Relaxed structures from a DFT study of S substituting for Ni at the Σ3 (111)[1-10] symmetric tilt grain boundary in CsCl-type NiAl

They can include metastable forms and reference structures, such as a clean host or a free molecule. Learned potentials proposed many of the starting structures, and made any amorphous part.

A periodic cell (Al64Ni63S), relaxed in r2SCAN with the first 20 atoms held:
128
Lattice="8.0999 0 0 4.05 7.0148 0 0 0 27.1272" pbc="T T T"
Al 1.012 0.585 0
Al 5.062 0.585 0
Al 3.037 4.092 0
Al 7.087 4.092 0
Ni 5.062 2.923 1.181
Ni 9.112 2.923 1.181
Ni 7.087 6.43 1.181
Ni 11.137 6.43 1.181
Al 3.037 1.754 1.759
Al 7.087 1.754 1.759
Al 5.062 5.261 1.759
Al 9.112 5.261 1.759
Al 3.037 1.754 25.368
Al 7.087 1.754 25.368
Al 5.062 5.261 25.368
Al 9.112 5.261 25.368
Ni 5.062 2.923 25.946
Ni 9.112 2.923 25.946
Ni 7.087 6.43 25.946
Ni 11.137 6.43 25.946
Ni 1.012 0.584 2.582
Ni 5.063 0.585 2.575
Ni 3.038 4.092 2.575
Ni 7.087 4.092 2.575
Al 5.064 2.924 3.519
Al 9.114 2.926 3.515
Al 7.091 6.431 3.515
Al 11.137 6.43 3.516
Ni 3.038 1.754 4.275
Ni 7.092 1.753 4.279
Ni 5.064 5.266 4.278
Ni 9.115 5.263 4.267
Al 1.016 0.587 5.095
Al 5.064 0.589 5.101
Al 3.042 4.091 5.101
Al 7.087 4.092 5.097
Ni 5.067 2.926 5.97
Ni 9.113 2.918 5.954
Ni 7.084 6.433 5.954
Ni 11.146 6.436 5.953
Al 9.115 5.263 6.723
Al 3.045 1.758 6.77
Al 7.086 1.755 6.772
Al 5.063 5.259 6.772
Ni 1.015 0.586 7.542
Ni 5.067 0.569 7.572
Ni 3.026 4.104 7.572
Ni 7.097 4.098 7.564
Al 5.065 2.924 8.433
Al 9.115 2.913 8.409
Al 7.081 6.437 8.409
Al 11.151 6.438 8.42
Ni 9.106 5.257 9.166
Ni 3.016 1.741 9.286
Ni 7.127 1.741 9.29
Ni 5.071 5.302 9.29
Al 1.024 0.592 10.03
Al 5.072 0.587 10.001
Al 3.045 4.099 10.001
Al 7.086 4.091 10
Ni 5.051 2.916 10.943
Ni 9.12 2.987 10.894
Ni 7.147 6.405 10.893
Ni 11.097 6.407 10.921
Al 3.043 1.757 11.739
Al 7.037 1.791 11.739
Al 5.069 5.198 11.739
Al 9.118 5.264 11.669
Ni 5.027 0.572 12.362
Ni 3.009 4.067 12.362
Ni 7.114 4.107 12.366
S 0.737 0.424 12.68
Al 5.075 2.93 13.564
Al 9.13 3.174 13.611
Al 7.313 6.321 13.611
Al 10.877 6.28 13.616
Ni 1.067 0.617 14.749
Ni 5.095 0.599 14.769
Ni 3.066 4.114 14.769
Ni 7.098 4.099 14.763
Al 3.073 1.775 15.353
Al 7.098 1.771 15.389
Al 5.082 5.262 15.389
Al 9.12 5.266 15.505
Ni 9.136 2.906 16.145
Ni 7.085 6.46 16.145
Ni 5.077 2.932 16.164
Ni 11.168 6.449 16.163
Al 1.025 0.592 17.116
Al 5.073 0.589 17.118
Al 3.047 4.1 17.118
Al 7.104 4.102 17.114
Ni 3.051 1.762 17.883
Ni 7.098 1.76 17.89
Ni 5.073 5.267 17.89
Ni 9.126 5.269 17.953
Al 5.074 2.93 18.695
Al 9.124 2.924 18.695
Al 7.094 6.44 18.695
Al 11.152 6.439 18.7
Ni 1.022 0.59 19.567
Ni 5.069 0.591 19.564
Ni 3.046 4.096 19.564
Ni 7.099 4.099 19.558
Al 3.046 1.759 20.366
Al 7.096 1.76 20.368
Al 5.072 5.266 20.368
Al 9.121 5.267 20.389
Ni 5.069 2.927 21.158
Ni 9.122 2.925 21.166
Ni 7.094 6.438 21.167
Ni 11.148 6.437 21.167
Al 1.019 0.589 22.031
Al 5.069 0.59 22.03
Al 3.045 4.096 22.03
Al 7.093 4.096 22.028
Ni 3.042 1.757 22.85
Ni 7.093 1.758 22.851
Ni 5.069 5.265 22.851
Ni 9.119 5.265 22.854
Al 5.066 2.926 23.609
Al 9.116 2.925 23.611
Al 7.091 6.433 23.611
Al 11.142 6.433 23.611
Ni 7.088 4.093 24.55
Ni 1.013 0.586 24.553
Ni 5.063 0.585 24.552
Ni 3.038 4.093 24.552

A periodic cell (Al64Ni63S), relaxed in r2SCAN with the first 20 atoms held:
128
Lattice="8.0999 0 0 4.05 7.0148 0 0 0 27.1272" pbc="T T T"
Al 1.012 0.585 0
Al 5.062 0.585 0
Al 3.037 4.092 0
Al 7.087 4.092 0
Ni 5.062 2.923 1.181
Ni 9.112 2.923 1.181
Ni 7.087 6.43 1.181
Ni 11.137 6.43 1.181
Al 3.037 1.754 1.759
Al 7.087 1.754 1.759
Al 5.062 5.261 1.759
Al 9.112 5.261 1.759
Al 3.037 1.754 25.368
Al 7.087 1.754 25.368
Al 5.062 5.261 25.368
Al 9.112 5.261 25.368
Ni 5.062 2.923 25.946
Ni 9.112 2.923 25.946
Ni 7.087 6.43 25.946
Ni 11.137 6.43 25.946
Ni 1.012 0.585 2.575
Ni 5.063 0.584 2.572
Ni 3.037 4.093 2.573
Ni 7.09 4.094 2.572
Al 5.065 2.924 3.511
Al 9.114 2.924 3.512
Al 7.089 6.431 3.512
Al 11.139 6.432 3.513
Ni 3.041 1.756 4.258
Ni 7.089 1.756 4.258
Ni 5.065 5.262 4.258
Ni 9.115 5.263 4.266
Al 1.016 0.587 5.09
Al 5.066 0.586 5.089
Al 3.04 4.095 5.089
Al 7.092 4.095 5.089
Ni 5.067 2.926 5.953
Ni 9.117 2.926 5.952
Ni 7.092 6.433 5.952
Ni 11.14 6.432 5.952
Al 3.04 1.755 6.72
Al 7.093 1.755 6.721
Al 5.066 5.265 6.721
Al 9.116 5.264 6.757
Ni 1.017 0.587 7.586
Ni 5.067 0.604 7.552
Ni 3.057 4.086 7.552
Ni 7.077 4.086 7.552
Al 5.067 2.926 8.441
Al 9.117 2.942 8.403
Al 7.106 6.425 8.403
Al 11.128 6.425 8.403
Ni 3.005 1.735 9.158
Ni 7.132 1.734 9.158
Ni 5.067 5.309 9.158
Ni 9.117 5.264 9.247
Al 1.018 0.588 10.004
Al 5.069 0.587 9.985
Al 3.042 4.096 9.985
Al 7.094 4.096 9.986
Ni 11.123 6.422 10.948
Ni 9.12 2.955 10.95
Ni 7.119 6.421 10.95
Al 2.946 1.701 11.674
Al 7.193 1.702 11.675
Al 5.071 5.378 11.675
S 5.07 2.927 11.83
Al 9.121 5.266 11.807
Ni 1.019 0.588 12.402
Ni 5.07 0.595 12.377
Ni 3.05 4.093 12.377
Ni 7.092 4.095 12.378
Al 9.122 2.925 13.583
Al 7.094 6.438 13.583
Al 11.15 6.438 13.583
Al 5.074 2.93 14.037
Ni 1.024 0.591 14.768
Ni 5.074 0.586 14.793
Ni 3.044 4.101 14.793
Ni 7.103 4.102 14.793
Al 3.028 1.749 15.393
Al 7.118 1.748 15.395
Al 5.072 5.291 15.395
Al 9.123 5.268 15.382
Ni 9.123 2.938 16.179
Ni 7.106 6.432 16.179
Ni 11.14 6.432 16.179
Ni 5.072 2.929 16.352
Al 1.02 0.59 17.12
Al 5.071 0.576 17.143
Al 3.034 4.104 17.144
Al 7.108 4.104 17.144
Ni 3.048 1.76 17.901
Ni 7.092 1.76 17.901
Ni 5.07 5.263 17.902
Ni 9.12 5.266 17.913
Al 9.12 2.925 18.713
Al 7.092 6.436 18.713
Al 11.147 6.436 18.713
Al 5.069 2.927 18.769
Ni 1.018 0.588 19.562
Ni 5.068 0.579 19.586
Ni 3.035 4.1 19.586
Ni 7.101 4.1 19.586
Al 3.042 1.757 20.381
Al 7.095 1.757 20.38
Al 5.069 5.267 20.38
Al 9.118 5.265 20.386
Ni 5.069 2.927 21.197
Ni 9.118 2.927 21.178
Ni 7.094 6.434 21.178
Ni 11.143 6.434 21.177
Al 1.017 0.588 22.032
Al 5.067 0.587 22.042
Al 3.041 4.096 22.042
Al 7.093 4.096 22.042
Ni 3.041 1.756 22.856
Ni 7.093 1.756 22.856
Ni 5.066 5.265 22.856
Ni 9.117 5.264 22.863
Al 5.066 2.925 23.621
Al 9.115 2.924 23.616
Al 7.089 6.432 23.616
Al 11.142 6.433 23.615
Ni 1.013 0.585 24.553
Ni 5.063 0.584 24.558
Ni 3.037 4.093 24.558
Ni 7.089 4.093 24.559

A slab (Al64Ni63S), relaxed in r2SCAN with the first 20 atoms held:
128
Lattice="8.0999 0 0 4.05 7.0148 0 0 0 38.69" pbc="T T F"
Al 3.035 1.76 18.097
Al 7.085 1.76 18.097
Al 5.06 5.267 18.097
Al 9.11 5.267 18.097
Ni 5.06 2.929 18.69
Ni 9.11 2.929 18.69
Ni 7.085 6.436 18.69
Ni 11.135 6.436 18.69
Al 1.01 0.59 19.867
Al 5.06 0.59 19.867
Al 3.035 4.098 19.867
Al 7.085 4.098 19.867
Ni 5.06 2.929 21.057
Ni 9.11 2.929 21.057
Ni 7.085 6.436 21.057
Ni 11.135 6.436 21.057
Al 3.035 1.76 21.625
Al 7.085 1.76 21.625
Al 5.06 5.267 21.625
Al 9.11 5.267 21.625
S 1.009 0.585 5.318
Al 9.109 2.843 6.448
Al 7.014 6.473 6.448
Al 11.204 6.473 6.448
Al 5.059 2.924 6.52
Ni 5.059 0.574 7.311
Ni 3.026 4.095 7.313
Ni 7.092 4.095 7.313
Ni 1.009 0.583 7.566
Al 9.109 5.26 7.961
Al 3.064 1.771 8.097
Al 7.054 1.771 8.096
Al 5.059 5.226 8.097
Ni 9.109 2.938 8.899
Ni 7.1 6.421 8.898
Ni 11.118 6.421 8.898
Ni 5.059 2.922 8.989
Al 5.059 0.586 9.765
Al 3.035 4.092 9.765
Al 7.083 4.092 9.765
Al 1.009 0.584 9.857
Ni 9.11 5.262 10.509
Ni 3.049 1.764 10.623
Ni 7.07 1.764 10.623
Ni 5.06 5.245 10.624
Al 5.06 2.924 11.441
Al 9.11 2.936 11.405
Al 7.095 6.425 11.404
Al 11.124 6.425 11.404
Ni 1.01 0.588 12.274
Ni 5.06 0.587 12.27
Ni 3.033 4.096 12.268
Ni 7.086 4.096 12.268
Al 3.035 1.756 13.091
Al 7.084 1.756 13.091
Al 5.06 5.263 13.091
Al 9.109 5.264 13.061
Ni 5.059 2.924 13.904
Ni 9.109 2.931 13.875
Ni 7.089 6.43 13.876
Ni 11.129 6.43 13.876
Al 5.059 0.584 14.749
Al 3.031 4.097 14.749
Al 7.087 4.097 14.749
Al 1.01 0.588 14.75
Ni 3.037 1.758 15.571
Ni 7.082 1.758 15.571
Ni 5.06 5.261 15.569
Ni 9.11 5.264 15.565
Al 5.06 2.927 16.346
Al 9.11 2.927 16.339
Al 7.085 6.434 16.339
Al 11.135 6.434 16.339
Ni 1.01 0.591 17.278
Ni 5.06 0.589 17.283
Ni 3.034 4.098 17.282
Ni 7.086 4.098 17.282
Ni 1.01 0.59 22.463
Ni 5.06 0.591 22.461
Ni 3.035 4.097 22.461
Ni 7.084 4.097 22.461
Al 5.06 2.927 23.401
Al 9.11 2.927 23.396
Al 7.085 6.434 23.395
Al 11.135 6.434 23.395
Ni 3.031 1.755 24.16
Ni 7.089 1.755 24.16
Ni 5.06 5.269 24.159
Ni 9.11 5.264 24.155
Al 1.01 0.588 25.002
Al 5.06 0.591 24.989
Al 3.038 4.094 24.989
Al 7.082 4.094 24.989
Ni 9.11 2.923 25.838
Ni 7.082 6.436 25.838
Ni 11.137 6.436 25.838
Ni 5.06 2.927 25.86
Al 9.11 5.264 26.641
Al 3.033 1.755 26.662
Al 7.086 1.755 26.662
Al 5.06 5.266 26.661
Ni 1.01 0.587 27.499
Ni 5.059 0.581 27.462
Ni 3.03 4.097 27.462
Ni 7.089 4.097 27.462
Al 5.06 2.926 28.339
Al 9.109 2.918 28.322
Al 7.078 6.437 28.321
Al 11.141 6.437 28.321
Ni 9.109 5.263 29.106
Ni 3.009 1.741 29.16
Ni 7.11 1.741 29.16
Ni 5.059 5.293 29.16
Al 5.059 0.586 29.899
Al 3.034 4.095 29.899
Al 7.085 4.095 29.899
Al 1.01 0.587 30.061
Ni 5.059 2.924 30.843
Ni 9.11 2.94 30.813
Ni 7.098 6.424 30.813
Ni 11.121 6.424 30.813
Al 3.006 1.739 31.662
Al 7.113 1.739 31.662
Al 5.06 5.296 31.661
Al 9.11 5.263 31.678
Ni 5.059 0.601 32.158
Ni 3.047 4.086 32.159
Ni 7.072 4.086 32.159

A slab (Al64Ni63S), relaxed in r2SCAN with the first 20 atoms held:
128
Lattice="8.0999 0 0 4.05 7.0148 0 0 0 38.69" pbc="T T F"
Al 3.035 1.76 18.097
Al 7.085 1.76 18.097
Al 5.06 5.267 18.097
Al 9.11 5.267 18.097
Ni 5.06 2.929 18.69
Ni 9.11 2.929 18.69
Ni 7.085 6.436 18.69
Ni 11.135 6.436 18.69
Al 1.01 0.59 19.867
Al 5.06 0.59 19.867
Al 3.035 4.098 19.867
Al 7.085 4.098 19.867
Ni 5.06 2.929 21.057
Ni 9.11 2.929 21.057
Ni 7.085 6.436 21.057
Ni 11.135 6.436 21.057
Al 3.035 1.76 21.625
Al 7.085 1.76 21.625
Al 5.06 5.267 21.625
Al 9.11 5.267 21.625
Al 5.062 2.925 6.523
Al 9.111 2.925 6.523
Al 7.086 6.432 6.523
Al 11.136 6.433 6.523
Ni 1.011 0.584 7.367
Ni 5.061 0.583 7.367
Ni 3.036 4.091 7.367
Ni 7.086 4.091 7.367
Al 3.036 1.753 8.04
Al 7.086 1.753 8.04
Al 5.061 5.261 8.04
Al 9.111 5.261 8.04
Ni 5.061 2.922 8.956
Ni 9.111 2.922 8.956
Ni 7.086 6.429 8.956
Ni 11.136 6.429 8.956
Al 1.011 0.585 9.781
Al 5.061 0.585 9.781
Al 3.036 4.093 9.781
Al 7.086 4.093 9.781
Ni 3.036 1.755 10.591
Ni 7.086 1.755 10.591
Ni 5.061 5.263 10.591
Ni 9.111 5.263 10.591
Al 5.061 2.924 11.422
Al 9.111 2.924 11.422
Al 7.086 6.432 11.422
Al 11.136 6.432 11.422
Ni 1.011 0.589 12.27
Ni 5.061 0.589 12.27
Ni 3.036 4.096 12.27
Ni 7.086 4.096 12.27
Al 3.036 1.757 13.083
Al 7.086 1.757 13.083
Al 5.061 5.264 13.083
Al 9.111 5.264 13.083
Ni 5.061 2.925 13.886
Ni 9.111 2.925 13.886
Ni 7.086 6.433 13.886
Ni 11.136 6.433 13.886
Al 1.011 0.588 14.75
Al 5.061 0.588 14.75
Al 3.036 4.096 14.75
Al 7.085 4.096 14.75
Ni 3.035 1.757 15.568
Ni 7.085 1.757 15.568
Ni 5.06 5.265 15.568
Ni 9.11 5.264 15.568
Al 5.06 2.927 16.341
Al 9.11 2.927 16.341
Al 7.085 6.434 16.341
Al 11.135 6.434 16.341
Ni 1.01 0.591 17.282
Ni 5.06 0.59 17.282
Ni 3.035 4.098 17.281
Ni 7.085 4.098 17.281
Ni 1.008 0.589 22.462
Ni 5.059 0.591 22.46
Ni 3.036 4.096 22.461
Ni 7.085 4.098 22.462
Al 5.06 2.927 23.401
Al 9.109 2.926 23.396
Al 7.084 6.434 23.396
Al 11.131 6.432 23.395
Ni 3.032 1.755 24.155
Ni 7.085 1.751 24.157
Ni 5.055 5.267 24.156
Ni 9.107 5.262 24.16
Al 1.009 0.588 24.997
Al 5.058 0.591 24.99
Al 3.037 4.092 24.99
Al 7.082 4.094 24.989
Ni 9.111 2.924 25.84
Ni 7.083 6.436 25.84
Ni 11.132 6.433 25.837
Ni 5.065 2.93 25.859
Al 9.107 5.262 26.648
Al 3.036 1.757 26.655
Al 7.087 1.752 26.655
Al 5.057 5.268 26.655
Ni 1.016 0.591 27.484
Ni 5.063 0.581 27.466
Ni 3.032 4.1 27.465
Ni 7.083 4.093 27.464
Al 5.051 2.92 28.337
Al 9.107 2.919 28.318
Al 7.077 6.434 28.317
Al 11.139 6.435 28.318
Ni 3.004 1.738 29.143
Ni 7.096 1.738 29.146
Ni 5.05 5.282 29.144
Ni 9.102 5.259 29.131
Al 5.048 0.584 29.913
Al 3.027 4.086 29.914
Al 7.072 4.088 29.894
Al 1.023 0.594 30.041
Ni 9.113 2.94 30.807
Ni 7.1 6.426 30.807
Ni 11.164 6.448 30.791
Ni 5.028 2.906 30.852
Al 7.12 1.784 31.616
Al 5.103 5.279 31.615
Al 3.034 1.755 31.656
Al 9.034 5.218 31.666
Ni 5.132 0.598 32.22
Ni 7.041 4.068 32.164
Ni 3.083 4.15 32.22
S 10.681 6.17 33.072

A slab (Al64Ni63S), relaxed in r2SCAN with the first 20 atoms held:
128
Lattice="8.0999 0 0 4.05 7.0148 0 0 0 38.69" pbc="T T F"
Al 3.035 1.76 18.097
Al 7.085 1.76 18.097
Al 5.06 5.267 18.097
Al 9.11 5.267 18.097
Ni 5.06 2.929 18.69
Ni 9.11 2.929 18.69
Ni 7.085 6.436 18.69
Ni 11.135 6.436 18.69
Al 1.01 0.59 19.867
Al 5.06 0.59 19.867
Al 3.035 4.098 19.867
Al 7.085 4.098 19.867
Ni 5.06 2.929 21.057
Ni 9.11 2.929 21.057
Ni 7.085 6.436 21.057
Ni 11.135 6.436 21.057
Al 3.035 1.76 21.625
Al 7.085 1.76 21.625
Al 5.06 5.267 21.625
Al 9.11 5.267 21.625
S 5.061 0.589 5.582
Al 5.061 2.845 6.513
Al 7.158 6.475 6.514
Al 11.064 6.476 6.514
Al 9.111 2.928 6.551
Ni 1.011 0.587 7.339
Ni 3.037 4.094 7.342
Ni 7.085 4.094 7.342
Al 5.061 5.264 7.984
Al 3.005 1.774 8.14
Al 7.117 1.774 8.14
Al 9.111 5.229 8.14
Ni 5.061 2.966 8.925
Ni 7.049 6.411 8.924
Ni 11.173 6.411 8.924
Ni 9.111 2.925 9.017
Al 5.061 0.586 9.677
Al 1.011 0.595 9.793
Al 3.029 4.091 9.794
Al 7.093 4.091 9.795
Ni 5.061 5.265 10.523
Ni 3.05 1.748 10.616
Ni 7.072 1.748 10.617
Ni 9.111 5.28 10.618
Al 5.061 2.931 11.415
Al 9.111 2.926 11.446
Al 7.082 6.431 11.414
Al 11.14 6.431 11.414
Ni 5.061 0.589 12.223
Ni 1.011 0.582 12.279
Ni 3.044 4.101 12.279
Ni 7.078 4.101 12.279
Al 3.039 1.756 13.087
Al 7.082 1.756 13.087
Al 5.061 5.265 13.074
Al 9.111 5.269 13.087
Ni 5.06 2.931 13.881
Ni 9.11 2.926 13.902
Ni 7.081 6.432 13.882
Ni 11.14 6.431 13.882
Al 5.06 0.589 14.734
Al 1.01 0.587 14.753
Al 3.037 4.097 14.753
Al 7.083 4.097 14.753
Ni 3.036 1.757 15.567
Ni 7.085 1.757 15.568
Ni 5.06 5.265 15.573
Ni 9.11 5.266 15.566
Al 5.06 2.926 16.34
Al 9.11 2.928 16.346
Al 7.086 6.435 16.34
Al 11.134 6.435 16.34
Ni 1.01 0.588 17.284
Ni 5.06 0.591 17.273
Ni 3.037 4.098 17.283
Ni 7.083 4.098 17.283
Ni 1.01 0.59 22.461
Ni 5.06 0.59 22.462
Ni 3.035 4.097 22.461
Ni 7.085 4.097 22.461
Al 5.06 2.926 23.397
Al 9.11 2.926 23.397
Al 7.085 6.434 23.397
Al 11.135 6.434 23.397
Ni 3.035 1.756 24.157
Ni 7.085 1.756 24.157
Ni 5.06 5.264 24.157
Ni 9.11 5.264 24.157
Al 1.01 0.587 24.991
Al 5.06 0.587 24.991
Al 3.035 4.094 24.991
Al 7.085 4.094 24.991
Ni 5.06 2.926 25.845
Ni 9.11 2.926 25.845
Ni 7.085 6.433 25.845
Ni 11.135 6.433 25.845
Al 3.035 1.755 26.654
Al 7.085 1.755 26.654
Al 5.06 5.263 26.654
Al 9.11 5.263 26.654
Ni 1.01 0.586 27.468
Ni 5.06 0.586 27.468
Ni 3.035 4.093 27.468
Ni 7.085 4.093 27.468
Al 5.06 2.925 28.331
Al 9.11 2.925 28.331
Al 7.085 6.432 28.331
Al 11.135 6.432 28.331
Ni 3.035 1.755 29.137
Ni 7.085 1.755 29.137
Ni 5.06 5.262 29.137
Ni 9.11 5.262 29.137
Al 1.01 0.586 29.917
Al 5.06 0.586 29.917
Al 3.035 4.094 29.917
Al 7.085 4.094 29.917
Ni 5.06 2.924 30.858
Ni 9.11 2.923 30.858
Ni 7.085 6.431 30.858
Ni 11.135 6.431 30.858
Al 3.035 1.754 31.674
Al 7.085 1.754 31.674
Al 5.06 5.262 31.674
Al 9.11 5.262 31.673
Ni 1.01 0.585 32.184
Ni 5.06 0.585 32.184
Ni 3.035 4.093 32.184
Ni 7.085 4.093 32.184
